Relaxed structures from a DFT study of interstitial Ni at the Si core of the basal 90° Shockley partial in SiC (P63mc)

They can include metastable forms and reference structures, such as a clean host or a free molecule. Learned potentials proposed many of the starting structures, and made any amorphous part.

The host after the guest has left (448 C and 448 Si atoms), relaxed in r2SCAN:
896
Lattice="19.5527 -20.1928 -1.5565 17.7566 20.1928 1.5522 0 0 12.3107" pbc="T T T"
Si 8.979 -2.386 -0.185
C 8.894 -5.503 -0.062
C 17.561 -17.971 0.013
Si 19.358 -17.346 0.01
C 19.446 -15.452 0.003
Si 15.927 -14.805 0.005
Si 21.237 -14.824 -0.002
C 15.965 -12.913 -0.002
C 21.281 -12.921 -0.008
Si 14.201 -12.285 0
Si 19.509 -12.29 -0.005
Si 24.853 -12.307 -0.018
C 14.204 -10.409 -0.006
C 19.522 -10.397 -0.009
C 24.868 -10.395 -0.015
Si 12.431 -9.794 -0.01
Si 17.744 -9.769 -0.007
Si 23.087 -9.752 -0.013
Si 28.435 -9.759 -0.014
C 12.416 -7.919 -0.018
C 17.726 -7.875 -0.011
C 23.082 -7.841 -0.015
C 28.446 -7.828 -0.007
Si 8.887 -7.352 -0.034
Si 14.176 -7.285 -0.012
Si 19.496 -7.24 -0.014
Si 24.863 -7.193 -0.015
Si 30.241 -7.209 -0.011
C 14.136 -5.408 -0.012
C 19.445 -5.349 -0.018
C 24.836 -5.282 -0.015
C 30.267 -5.291 -0.009
Si 10.649 -4.888 -0.02
Si 5.414 -4.811 -0.018
Si 15.881 -4.749 -0.014
Si 21.211 -4.702 -0.025
Si 32.087 -4.694 0.001
Si 26.624 -4.614 0.029
C 10.657 -3.057 -0.012
C 5.495 -2.924 -0.015
C 15.78 -2.858 -0.012
C 21.094 -2.807 -0.039
C 32.164 -2.788 0.006
Si 13.994 -2.255 -0.005
Si 3.795 -2.237 0.019
Si 19.271 -2.195 -0.028
Si 24.643 -2.109 -0.015
Si 30.373 -2.11 0.004
C 13.787 -0.368 0.017
C 35.999 -0.306 0.032
C 30.606 -0.218 0.007
Si 0.493 0.322 0.035
C 26.564 -2.684 0.089
C 4.057 -0.344 0.082
Si 5.934 0.244 0.129
Si 11.993 0.227 0.066
Si 27.131 0.544 0.353
Si 9.408 0.204 1.201
C 8.076 -3.026 1.363
Si 25.012 0.549 1.356
C 8.967 2.095 1.413
C 20.225 -17.982 1.549
Si 22.035 -17.362 1.547
C 22.115 -15.466 1.537
C 16.791 -15.445 1.544
Si 18.573 -14.815 1.54
Si 23.917 -14.85 1.526
C 13.319 -12.901 1.54
C 18.618 -12.917 1.534
C 23.953 -12.937 1.524
Si 16.85 -12.291 1.536
Si 22.178 -12.294 1.529
C 11.55 -10.414 1.53
C 16.86 -10.405 1.531
C 22.194 -10.391 1.528
C 27.542 -10.408 1.523
Si 9.775 -9.807 1.526
Si 15.085 -9.781 1.531
Si 20.411 -9.761 1.529
Si 25.764 -9.75 1.524
C 9.769 -7.943 1.512
C 15.067 -7.897 1.526
C 20.398 -7.86 1.526
C 25.768 -7.826 1.525
Si 11.534 -7.326 1.526
Si 16.829 -7.258 1.527
Si 22.175 -7.22 1.523
Si 27.554 -7.181 1.538
C 6.261 -5.454 1.518
C 11.514 -5.465 1.528
C 16.779 -5.372 1.525
C 22.129 -5.324 1.519
Si 8.034 -4.876 1.458
Si 13.248 -4.789 1.526
Si 18.534 -4.725 1.52
Si 23.905 -4.666 1.521
Si 29.39 -4.659 1.545
C 2.893 -2.87 1.549
C 13.173 -2.898 1.534
C 18.419 -2.831 1.516
C 23.789 -2.773 1.514
Si 6.377 -2.357 1.53
Si 11.401 -2.312 1.522
Si 16.615 -2.216 1.528
Si 21.94 -2.166 1.506
C 16.393 -0.331 1.542
C 21.649 -0.288 1.476
Si 19.87 0.331 1.505
C 14.38 2.176 1.542
C 19.71 2.224 1.519
C 24.88 2.403 1.528
Si 5.179 2.798 1.55
Si 10.752 2.756 1.513
Si 16.151 2.821 1.533
Si 21.451 2.874 1.512
C 5.246 4.699 1.54
C 10.687 4.658 1.529
C 16.066 4.711 1.533
C 21.387 4.758 1.528
Si 7.054 5.309 1.51
Si 12.468 5.313 1.535
Si 17.835 5.356 1.531
Si 23.134 5.423 1.532
C 7.077 7.231 1.527
C 12.443 7.224 1.539
C 17.798 7.251 1.537
C 23.113 7.297 1.539
Si 10.654 7.851 1.537
Si 16.013 7.868 1.539
Si 21.338 7.895 1.537
C 10.659 9.769 1.542
C 16.009 9.762 1.544
C 21.329 9.771 1.541
C 26.646 9.778 1.54
Si 14.233 10.397 1.546
Si 19.559 10.398 1.543
Si 24.869 10.386 1.539
C 19.576 12.288 1.548
C 24.87 12.253 1.536
Si 21.351 12.901 1.545
C 21.395 14.782 1.548
C 27.562 -5.254 1.553
C 29.452 -2.758 1.56
Si 33.119 -2.182 1.55
Si 27.654 -2.082 1.609
C 11.158 -0.422 1.588
C 1.345 -0.317 1.568
C 33.313 -0.287 1.562
Si 3.152 0.303 1.579
Si 14.571 0.283 1.573
Si 35.135 0.332 1.563
Si 29.843 0.392 1.613
C 3.35 2.195 1.561
C 30.056 2.274 1.59
Si 31.833 2.88 1.574
Si 26.633 3.008 1.597
C 31.908 4.767 1.563
C 26.65 4.857 1.575
Si 28.419 5.445 1.568
C 28.424 7.313 1.555
Si 26.65 7.917 1.552
C 14.259 12.303 1.552
Si 16.046 12.927 1.552
C 16.104 14.821 1.559
Si 17.898 15.449 1.558
C 18.01 17.346 1.568
Si 16.26 17.992 1.572
C 6.747 -0.521 1.763
C 28.061 -0.224 1.756
C 8.28 -0.526 2.473
Si 8.813 -2.357 2.906
C 24.268 -0.236 2.908
Si 8.887 -7.339 3.046
C 8.883 -5.479 3.021
Si 10.623 -4.832 3.048
C 21.087 -2.81 3.048
Si 24.68 -2.089 3.03
Si 22.487 0.363 2.994
C 22.327 2.257 3.05
Si 7.94 2.719 2.973
C 7.952 4.642 3.027
C 17.563 -17.972 3.087
Si 19.357 -17.345 3.085
C 19.445 -15.452 3.078
Si 15.928 -14.806 3.083
Si 21.236 -14.823 3.074
C 15.966 -12.915 3.076
C 21.28 -12.92 3.069
Si 14.202 -12.287 3.077
Si 19.508 -12.29 3.072
Si 24.855 -12.309 3.059
C 14.206 -10.412 3.07
C 19.522 -10.397 3.068
C 24.87 -10.395 3.063
Si 12.433 -9.798 3.068
Si 17.743 -9.77 3.069
Si 23.09 -9.75 3.065
Si 28.436 -9.762 3.064
C 12.422 -7.929 3.06
C 17.725 -7.876 3.066
C 23.087 -7.836 3.062
C 28.45 -7.833 3.073
Si 14.178 -7.286 3.063
Si 19.495 -7.24 3.064
Si 24.872 -7.186 3.063
Si 30.248 -7.224 3.073
C 14.139 -5.408 3.061
C 19.443 -5.35 3.061
C 24.853 -5.268 3.061
C 30.285 -5.32 3.081
Si 5.414 -4.816 3.068
Si 15.88 -4.747 3.064
Si 21.208 -4.703 3.056
Si 32.102 -4.711 3.083
Si 26.647 -4.587 3.092
C 5.5 -2.939 3.076
C 10.58 -2.937 3.053
C 15.776 -2.854 3.066
C 32.2 -2.812 3.094
C 26.631 -2.611 3.128
Si 3.789 -2.247 3.088
Si 13.984 -2.249 3.078
Si 19.268 -2.195 3.056
Si 30.428 -2.152 3.104
C 13.702 -0.367 3.132
C 3.974 -0.349 3.12
C 19.042 -0.311 3.051
C 30.685 -0.263 3.141
C 35.997 -0.306 3.099
Si 0.5 0.319 3.11
Si 17.244 0.311 3.071
Si 32.49 0.348 3.118
C 6.066 2.132 3.072
C 11.661 2.119 3.083
C 17.066 2.204 3.07
C 32.675 2.236 3.111
C 27.48 2.378 3.149
Si 13.452 2.781 3.083
Si 18.818 2.846 3.062
Si 29.238 2.937 3.128
Si 34.46 2.858 3.103
Si 24.028 2.976 3.061
C 13.376 4.679 3.075
C 18.737 4.733 3.069
C 24.011 4.835 3.08
C 29.283 4.809 3.109
Si 9.757 5.278 3.064
Si 15.156 5.333 3.075
Si 20.495 5.379 3.069
Si 31.051 5.411 3.102
Si 25.771 5.459 3.107
C 9.758 7.207 3.075
C 15.123 7.236 3.078
C 20.462 7.267 3.076
C 25.765 7.321 3.093
Si 7.978 7.863 3.07
Si 13.334 7.856 3.08
Si 18.682 7.88 3.076
Si 23.99 7.911 3.082
Si 29.308 7.914 3.092
C 13.335 9.761 3.084
C 18.674 9.766 3.081
C 23.984 9.776 3.079
Si 11.558 10.411 3.081
Si 16.901 10.398 3.083
Si 22.212 10.395 3.08
C 11.578 12.331 3.084
C 16.924 12.295 3.089
C 22.22 12.274 3.082
Si 13.374 12.944 3.089
Si 18.704 12.918 3.088
Si 23.994 12.871 3.075
C 13.423 14.844 3.093
C 18.76 14.808 3.094
Si 20.544 15.429 3.09
Si 15.23 15.464 3.097
C 15.333 17.364 3.104
Si 18.916 17.979 3.107
Si 5.767 0.241 3.152
Si 11.822 0.218 3.183
Si 27.289 0.529 3.37
Si 8.341 0.214 4.295
Si 25.091 0.534 4.369
C 8.061 -3.006 4.496
C 8.795 2.082 4.504
C 20.226 -17.98 4.621
Si 22.033 -17.359 4.62
C 22.115 -15.463 4.611
C 16.796 -15.443 4.622
Si 18.576 -14.813 4.618
Si 23.916 -14.848 4.601
C 13.321 -12.897 4.618
C 18.619 -12.916 4.612
C 23.953 -12.936 4.599
Si 16.852 -12.289 4.613
Si 22.178 -12.292 4.605
C 11.551 -10.412 4.608
C 16.86 -10.403 4.609
C 22.195 -10.389 4.604
C 27.542 -10.409 4.6
Si 9.775 -9.807 4.601
Si 15.085 -9.779 4.608
Si 20.413 -9.759 4.605
Si 25.765 -9.749 4.602
C 9.77 -7.944 4.585
C 15.066 -7.894 4.604
C 20.401 -7.857 4.602
C 25.771 -7.823 4.603
Si 11.533 -7.324 4.59
Si 16.829 -7.258 4.604
Si 22.179 -7.215 4.6
Si 27.556 -7.178 4.612
C 6.262 -5.46 4.6
C 11.512 -5.459 4.581
C 16.778 -5.372 4.602
C 22.138 -5.317 4.595
C 27.567 -5.242 4.625
Si 8.025 -4.867 4.557
Si 13.253 -4.8 4.6
Si 18.533 -4.725 4.599
Si 23.917 -4.654 4.592
Si 29.399 -4.665 4.624
C 2.896 -2.864 4.628
C 13.186 -2.919 4.606
C 18.417 -2.832 4.596
C 23.821 -2.755 4.573
C 29.472 -2.764 4.642
Si 11.419 -2.365 4.623
Si 6.38 -2.298 4.612
Si 16.616 -2.217 4.605
Si 21.957 -2.165 4.578
Si 33.143 -2.189 4.634
C 16.406 -0.332 4.611
C 21.683 -0.286 4.55
C 33.353 -0.295 4.643
Si 14.596 0.285 4.632
Si 19.886 0.332 4.584
Si 35.152 0.329 4.639
C 3.364 2.189 4.644
C 14.396 2.179 4.616
C 19.713 2.224 4.6
C 24.903 2.382 4.588
Si 10.682 2.683 4.596
Si 5.199 2.783 4.633
Si 16.159 2.824 4.61
Si 21.453 2.873 4.595
C 10.653 4.618 4.608
C 5.253 4.689 4.619
C 16.07 4.713 4.612
C 21.387 4.758 4.609
C 31.91 4.766 4.641
Si 7.062 5.295 4.589
Si 12.451 5.293 4.612
Si 17.838 5.357 4.61
Si 23.131 5.431 4.619
Si 28.421 5.445 4.646
C 7.08 7.223 4.605
C 12.436 7.212 4.616
C 17.799 7.252 4.615
C 23.111 7.302 4.622
C 28.425 7.314 4.632
Si 10.653 7.852 4.614
Si 16.014 7.868 4.617
Si 21.336 7.897 4.617
Si 26.65 7.917 4.63
C 10.66 9.769 4.619
C 16.01 9.763 4.621
C 21.328 9.772 4.619
C 26.645 9.777 4.618
Si 14.233 10.399 4.622
Si 19.558 10.399 4.621
Si 24.87 10.388 4.617
C 14.258 12.305 4.627
C 19.574 12.288 4.626
C 24.871 12.258 4.613
Si 16.046 12.927 4.628
Si 21.35 12.9 4.623
C 16.103 14.822 4.634
C 21.393 14.781 4.626
Si 17.898 15.45 4.634
C 18.01 17.348 4.643
Si 16.259 17.991 4.646
Si 27.681 -2.057 4.693
C 6.596 -0.402 4.693
C 1.36 -0.318 4.656
Si 3.179 0.298 4.677
Si 29.885 0.383 4.713
C 30.063 2.271 4.668
Si 31.837 2.878 4.652
Si 26.644 3.006 4.676
C 26.653 4.857 4.655
C 11.027 -0.536 4.832
C 28.098 -0.201 4.876
C 9.485 -0.555 5.512
Si 8.978 -2.386 5.97
C 24.334 -0.226 5.969
C 21.283 -12.919 6.146
Si 19.511 -12.288 6.148
Si 24.853 -12.307 6.137
C 14.206 -10.405 6.147
C 19.523 -10.395 6.145
C 24.869 -10.394 6.14
Si 12.431 -9.792 6.146
Si 17.744 -9.768 6.146
Si 28.437 -9.763 6.14
Si 23.09 -9.749 6.142
C 12.416 -7.918 6.138
C 17.726 -7.874 6.143
C 23.089 -7.834 6.14
C 28.451 -7.834 6.147
Si 8.887 -7.352 6.122
Si 14.175 -7.285 6.143
Si 19.497 -7.239 6.141
Si 24.874 -7.183 6.139
C 8.894 -5.503 6.093
C 14.136 -5.408 6.143
C 19.446 -5.349 6.137
C 24.858 -5.262 6.135
Si 10.649 -4.888 6.135
Si 5.413 -4.81 6.137
Si 15.88 -4.75 6.142
Si 21.212 -4.701 6.131
C 10.657 -3.057 6.144
C 5.494 -2.924 6.14
C 15.778 -2.859 6.145
C 21.096 -2.807 6.12
Si 19.273 -2.197 6.132
Si 24.702 -2.083 6.102
C 19.057 -0.312 6.133
Si 22.537 0.363 6.063
C 11.688 2.12 6.139
C 22.344 2.254 6.126
Si 7.951 2.723 6.092
Si 13.464 2.793 6.147
Si 18.822 2.843 6.143
Si 24.051 2.959 6.135
C 7.956 4.645 6.127
C 18.738 4.731 6.149
Si 9.758 5.282 6.143
Si 15.159 5.336 6.15
Si 20.496 5.377 6.15
Si 7.978 7.863 6.147
C 17.576 -17.969 6.164
Si 19.366 -17.343 6.162
C 19.451 -15.45 6.156
Si 15.934 -14.8 6.16
Si 21.24 -14.823 6.151
C 15.968 -12.91 6.154
Si 14.205 -12.279 6.153
Si 30.25 -7.226 6.152
C 30.29 -5.323 6.16
Si 32.109 -4.715 6.163
Si 26.656 -4.583 6.167
C 32.216 -2.817 6.175
C 26.65 -2.604 6.201
Si 13.993 -2.256 6.151
Si 3.794 -2.237 6.173
Si 30.448 -2.156 6.184
C 13.786 -0.368 6.174
C 4.056 -0.344 6.236
C 30.748 -0.269 6.211
C 36.011 -0.307 6.173
Si 11.992 0.227 6.222
Si 0.498 0.321 6.183
Si 17.242 0.311 6.153
Si 32.535 0.346 6.192
C 6.097 2.142 6.189
C 17.066 2.203 6.151
C 32.689 2.238 6.187
C 27.498 2.384 6.233
Si 29.252 2.943 6.205
Si 34.471 2.86 6.18
C 13.381 4.686 6.151
C 24.019 4.822 6.156
C 29.289 4.815 6.186
Si 31.056 5.415 6.179
Si 25.776 5.456 6.187
C 9.759 7.209 6.152
C 15.124 7.237 6.154
C 20.462 7.266 6.155
C 25.766 7.32 6.172
Si 13.335 7.855 6.154
Si 18.682 7.879 6.155
Si 23.991 7.911 6.162
Si 29.31 7.917 6.168
C 13.338 9.759 6.159
C 18.674 9.766 6.159
C 23.984 9.776 6.157
Si 11.56 10.406 6.161
Si 16.9 10.397 6.161
Si 22.212 10.395 6.158
C 11.583 12.32 6.167
C 16.923 12.296 6.167
C 22.22 12.273 6.16
Si 13.377 12.937 6.169
Si 18.704 12.919 6.166
Si 23.995 12.868 6.154
C 13.431 14.835 6.176
C 18.759 14.809 6.171
Si 20.544 15.431 6.169
Si 15.236 15.459 6.177
C 15.348 17.357 6.186
Si 18.918 17.979 6.186
Si 5.933 0.244 6.283
Si 27.34 0.536 6.488
Si 9.407 0.204 7.356
C 8.076 -3.026 7.518
Si 25.158 0.529 7.456
Si 8.034 -4.875 7.613
C 23.818 -2.756 7.639
C 21.736 -0.286 7.63
C 8.966 2.095 7.569
C 20.228 -17.98 7.705
Si 22.037 -17.361 7.703
C 22.116 -15.464 7.692
C 16.803 -15.436 7.699
Si 18.581 -14.81 7.694
Si 23.917 -14.849 7.681
C 13.324 -12.886 7.694
C 18.622 -12.913 7.689
C 23.953 -12.936 7.678
Si 16.855 -12.284 7.69
Si 22.178 -12.292 7.683
C 11.55 -10.412 7.686
C 16.861 -10.4 7.685
C 22.195 -10.39 7.681
C 27.542 -10.408 7.678
Si 9.775 -9.806 7.681
Si 15.086 -9.779 7.686
Si 20.412 -9.759 7.683
Si 25.764 -9.75 7.678
C 9.769 -7.941 7.668
C 15.067 -7.896 7.681
C 20.4 -7.857 7.68
C 25.77 -7.825 7.679
Si 11.534 -7.326 7.682
Si 16.829 -7.258 7.682
Si 22.178 -7.217 7.677
Si 27.557 -7.181 7.685
C 6.261 -5.453 7.674
C 11.514 -5.465 7.683
C 16.779 -5.373 7.68
C 22.137 -5.319 7.67
C 27.57 -5.254 7.695
Si 13.247 -4.789 7.681
Si 18.534 -4.726 7.675
Si 23.914 -4.657 7.665
Si 29.402 -4.664 7.701
C 2.894 -2.87 7.705
C 13.172 -2.898 7.69
C 18.419 -2.833 7.671
C 29.482 -2.767 7.717
Si 6.376 -2.357 7.685
Si 11.4 -2.312 7.678
Si 16.615 -2.218 7.684
Si 21.967 -2.168 7.651
Si 33.147 -2.186 7.718
C 11.157 -0.423 7.744
C 1.344 -0.317 7.723
C 16.393 -0.333 7.699
C 33.394 -0.293 7.717
Si 3.152 0.303 7.734
Si 14.571 0.283 7.729
Si 19.914 0.331 7.662
Si 35.177 0.33 7.716
C 3.35 2.195 7.716
C 14.381 2.176 7.698
C 19.726 2.222 7.677
C 30.082 2.281 7.744
C 24.925 2.372 7.668
Si 5.179 2.798 7.705
Si 10.751 2.756 7.668
Si 16.152 2.821 7.689
Si 21.468 2.868 7.672
Si 31.855 2.887 7.728
C 5.246 4.699 7.695
C 10.686 4.659 7.684
C 16.066 4.711 7.689
C 21.393 4.753 7.687
C 31.918 4.773 7.718
C 26.659 4.855 7.734
Si 7.054 5.309 7.665
Si 12.468 5.313 7.691
Si 17.835 5.356 7.688
Si 23.141 5.415 7.7
Si 28.422 5.458 7.718
C 7.077 7.231 7.683
C 12.444 7.223 7.694
C 17.797 7.251 7.693
C 23.115 7.292 7.701
C 28.424 7.322 7.707
Si 10.655 7.851 7.693
Si 16.013 7.868 7.695
Si 21.339 7.893 7.695
Si 26.65 7.92 7.708
C 10.661 9.768 7.699
C 16.01 9.762 7.7
C 21.329 9.77 7.696
C 26.646 9.78 7.696
Si 14.233 10.396 7.701
Si 19.559 10.398 7.698
Si 24.869 10.388 7.696
C 14.258 12.302 7.709
C 19.575 12.288 7.703
C 24.869 12.254 7.692
Si 16.046 12.925 7.708
Si 21.351 12.901 7.7
C 16.105 14.819 7.715
C 21.394 14.783 7.703
Si 17.899 15.448 7.713
C 18.013 17.344 7.723
Si 16.266 17.989 7.726
Si 27.696 -2.069 7.775
Si 29.968 0.38 7.76
Si 26.662 3 7.759
C 6.746 -0.521 7.919
C 28.195 -0.221 7.954
C 8.279 -0.526 8.629
Si 8.812 -2.357 9.061
C 24.45 -0.225 9.082
Si 7.94 2.719 9.129
C 17.569 -17.967 9.247
Si 19.361 -17.342 9.242
C 19.448 -15.449 9.235
Si 15.945 -14.786 9.238
Si 21.237 -14.822 9.23
C 15.975 -12.901 9.232
C 21.281 -12.919 9.224
Si 14.207 -12.281 9.234
Si 19.51 -12.288 9.227
Si 24.855 -12.309 9.215
C 14.208 -10.408 9.227
C 19.522 -10.395 9.224
C 24.87 -10.395 9.218
Si 12.433 -9.798 9.224
Si 17.744 -9.768 9.225
Si 23.088 -9.752 9.22
Si 28.436 -9.759 9.22
C 12.422 -7.929 9.216
C 17.726 -7.875 9.221
C 23.084 -7.84 9.217
C 28.447 -7.827 9.228
Si 8.887 -7.339 9.202
Si 14.178 -7.286 9.219
Si 19.496 -7.24 9.219
Si 24.866 -7.192 9.216
Si 30.243 -7.211 9.237
C 8.883 -5.478 9.176
C 14.139 -5.409 9.216
C 19.446 -5.35 9.214
C 24.844 -5.279 9.209
Si 5.414 -4.816 9.224
Si 10.623 -4.832 9.204
Si 15.88 -4.748 9.219
Si 21.212 -4.702 9.207
Si 32.1 -4.705 9.245
Si 26.636 -4.614 9.225
C 5.5 -2.938 9.232
C 10.579 -2.937 9.209
C 15.775 -2.855 9.221
C 21.098 -2.809 9.192
C 26.59 -2.683 9.225
Si 3.789 -2.247 9.244
Si 13.984 -2.25 9.233
Si 19.276 -2.198 9.205
Si 24.706 -2.109 9.165
C 19.059 -0.314 9.195
Si 17.252 0.311 9.22
Si 22.579 0.366 9.156
C 6.066 2.132 9.228
C 11.661 2.118 9.238
C 17.07 2.204 9.223
C 22.358 2.25 9.208
Si 13.451 2.781 9.238
Si 18.823 2.844 9.215
Si 24.077 2.923 9.225
C 7.952 4.642 9.182
C 13.375 4.679 9.231
C 18.738 4.731 9.223
C 24.029 4.799 9.24
Si 9.757 5.278 9.219
Si 15.155 5.333 9.23
Si 20.496 5.377 9.224
C 9.758 7.207 9.23
C 15.122 7.236 9.233
C 20.461 7.265 9.231
C 25.767 7.317 9.249
Si 7.978 7.864 9.226
Si 13.334 7.856 9.235
Si 18.682 7.879 9.232
Si 23.992 7.911 9.238
Si 29.309 7.917 9.246
C 13.336 9.761 9.241
C 18.674 9.766 9.236
C 23.985 9.776 9.235
Si 11.558 10.41 9.242
Si 16.901 10.397 9.239
Si 22.213 10.395 9.235
C 16.924 12.295 9.246
C 22.22 12.274 9.238
Si 18.704 12.918 9.244
Si 23.994 12.871 9.23
Si 20.544 15.429 9.246
C 30.275 -5.295 9.253
C 32.198 -2.81 9.26
Si 30.43 -2.117 9.262
C 13.7 -0.368 9.286
C 3.972 -0.348 9.277
C 30.838 -0.253 9.254
C 36.01 -0.305 9.267
Si 5.766 0.241 9.308
Si 11.821 0.218 9.338
Si 0.507 0.32 9.271
Si 32.577 0.355 9.259
C 32.708 2.25 9.263
C 27.524 2.385 9.313
Si 34.482 2.867 9.255
Si 29.275 2.997 9.274
C 29.297 4.85 9.254
Si 31.067 5.433 9.254
Si 25.778 5.452 9.263
C 11.579 12.329 9.252
Si 13.376 12.939 9.251
C 13.429 14.837 9.26
C 18.76 14.807 9.25
Si 15.237 15.459 9.258
C 15.351 17.356 9.268
Si 18.917 17.979 9.263
Si 27.885 0.577 9.628
Si 8.341 0.214 10.45
C 9.769 -7.944 10.741
Si 11.533 -7.324 10.746
C 11.512 -5.459 10.736
C 22.135 -5.321 10.749
Si 8.025 -4.867 10.713
Si 23.913 -4.662 10.744
C 8.062 -3.006 10.652
C 18.42 -2.833 10.746
C 23.82 -2.758 10.721
Si 21.96 -2.167 10.727
C 21.698 -0.288 10.686
Si 19.894 0.33 10.725
Si 25.116 0.393 10.706
Si 29.965 0.54 10.693
C 8.794 2.082 10.659
C 19.717 2.222 10.75
Si 21.458 2.869 10.745
Si 7.061 5.295 10.745
C 20.222 -17.979 10.781
Si 22.031 -17.359 10.778
C 22.114 -15.463 10.767
C 16.796 -15.44 10.778
Si 18.577 -14.813 10.775
Si 23.916 -14.848 10.757
C 13.319 -12.896 10.773
C 18.62 -12.915 10.768
C 23.952 -12.936 10.755
Si 16.854 -12.285 10.771
Si 22.177 -12.294 10.761
C 11.55 -10.414 10.764
C 16.861 -10.401 10.766
C 22.193 -10.392 10.76
C 27.541 -10.407 10.755
Si 9.775 -9.808 10.756
Si 15.085 -9.779 10.765
Si 20.411 -9.76 10.762
Si 25.763 -9.75 10.757
C 15.067 -7.894 10.76
C 20.399 -7.858 10.758
C 25.766 -7.825 10.758
Si 16.829 -7.258 10.76
Si 22.176 -7.219 10.755
Si 27.55 -7.176 10.767
C 6.262 -5.46 10.755
C 16.779 -5.372 10.757
C 27.542 -5.242 10.78
Si 13.253 -4.8 10.755
Si 18.535 -4.726 10.753
Si 29.347 -4.607 10.776
C 2.897 -2.864 10.785
C 13.186 -2.92 10.762
C 29.344 -2.634 10.784
Si 11.419 -2.365 10.778
Si 6.381 -2.298 10.768
Si 16.618 -2.218 10.757
Si 33.135 -2.179 10.793
Si 27.385 -2.064 10.83
C 6.596 -0.401 10.848
C 1.36 -0.317 10.819
C 16.406 -0.332 10.758
C 33.359 -0.287 10.818
Si 3.179 0.299 10.836
Si 14.596 0.285 10.783
Si 35.157 0.334 10.808
C 3.364 2.19 10.801
C 14.396 2.178 10.769
C 24.951 2.29 10.766
C 30.135 2.392 10.81
Si 10.682 2.683 10.752
Si 5.199 2.784 10.789
Si 16.159 2.823 10.763
Si 31.885 2.932 10.803
Si 26.659 2.983 10.83
C 10.653 4.618 10.764
C 5.253 4.689 10.775
C 16.07 4.713 10.765
C 21.389 4.755 10.76
C 26.655 4.841 10.807
C 31.936 4.805 10.793
Si 12.451 5.293 10.768
Si 17.837 5.357 10.763
Si 23.136 5.42 10.766
Si 28.42 5.447 10.8
C 7.08 7.223 10.761
C 12.435 7.213 10.771
C 17.799 7.252 10.77
C 23.113 7.294 10.773
C 28.424 7.315 10.788
Si 10.652 7.852 10.77
Si 16.014 7.868 10.772
Si 21.338 7.894 10.77
Si 26.65 7.918 10.785
C 10.659 9.769 10.777
C 16.01 9.762 10.777
C 21.329 9.77 10.773
C 26.645 9.777 10.773
Si 14.234 10.399 10.78
Si 19.559 10.398 10.776
Si 24.871 10.389 10.772
C 14.259 12.304 10.788
C 19.575 12.287 10.781
C 24.871 12.259 10.768
Si 16.047 12.926 10.787
Si 21.35 12.9 10.778
C 16.106 14.82 10.795
C 21.393 14.781 10.782
Si 17.9 15.449 10.792
C 18.014 17.347 10.803
Si 16.266 17.991 10.808
C 11.027 -0.536 10.988
C 26.881 -0.233 10.952
C 9.485 -0.555 11.667
C 24.212 -0.257 12.198
Si 22.47 0.356 12.243
Si 7.951 2.723 12.247
C 19.045 -0.311 12.273
Si 17.237 0.311 12.299
Si 32.47 0.365 12.332
C 6.097 2.142 12.344
C 11.688 2.12 12.293
C 17.063 2.203 12.302
C 32.684 2.249 12.344
C 22.332 2.253 12.28
Si 13.464 2.792 12.301
Si 18.818 2.843 12.293
Si 24.048 2.945 12.283
Si 34.469 2.862 12.339
C 7.956 4.645 12.282
C 13.381 4.686 12.306
C 18.736 4.731 12.3
C 24.018 4.813 12.3
C 29.283 4.814 12.342
Si 9.758 5.281 12.299
Si 15.159 5.337 12.304
Si 20.495 5.377 12.3
Si 31.055 5.417 12.333
Si 25.773 5.452 12.334
C 9.758 7.209 12.307
C 15.124 7.238 12.309
C 20.461 7.266 12.308
C 25.766 7.317 12.325
Si 7.978 7.864 12.302
Si 13.334 7.856 12.31
Si 18.682 7.879 12.309
Si 23.991 7.911 12.313
Si 29.308 7.915 12.326
C 13.336 9.761 12.315
C 18.674 9.766 12.314
C 23.985 9.776 12.31
Si 11.558 10.41 12.317
Si 16.901 10.397 12.317
Si 22.212 10.394 12.313
C 11.58 12.327 12.324
C 16.924 12.295 12.324
C 22.22 12.273 12.315
Si 13.376 12.943 12.327
Si 18.705 12.919 12.322
Si 23.995 12.868 12.31
C 13.426 14.842 12.337
C 18.761 14.809 12.328
Si 20.545 15.431 12.325
Si 15.233 15.462 12.334
C 15.342 17.36 12.344
Si 18.919 17.98 12.344
C 27.492 2.358 12.386
Si 29.252 2.941 12.358
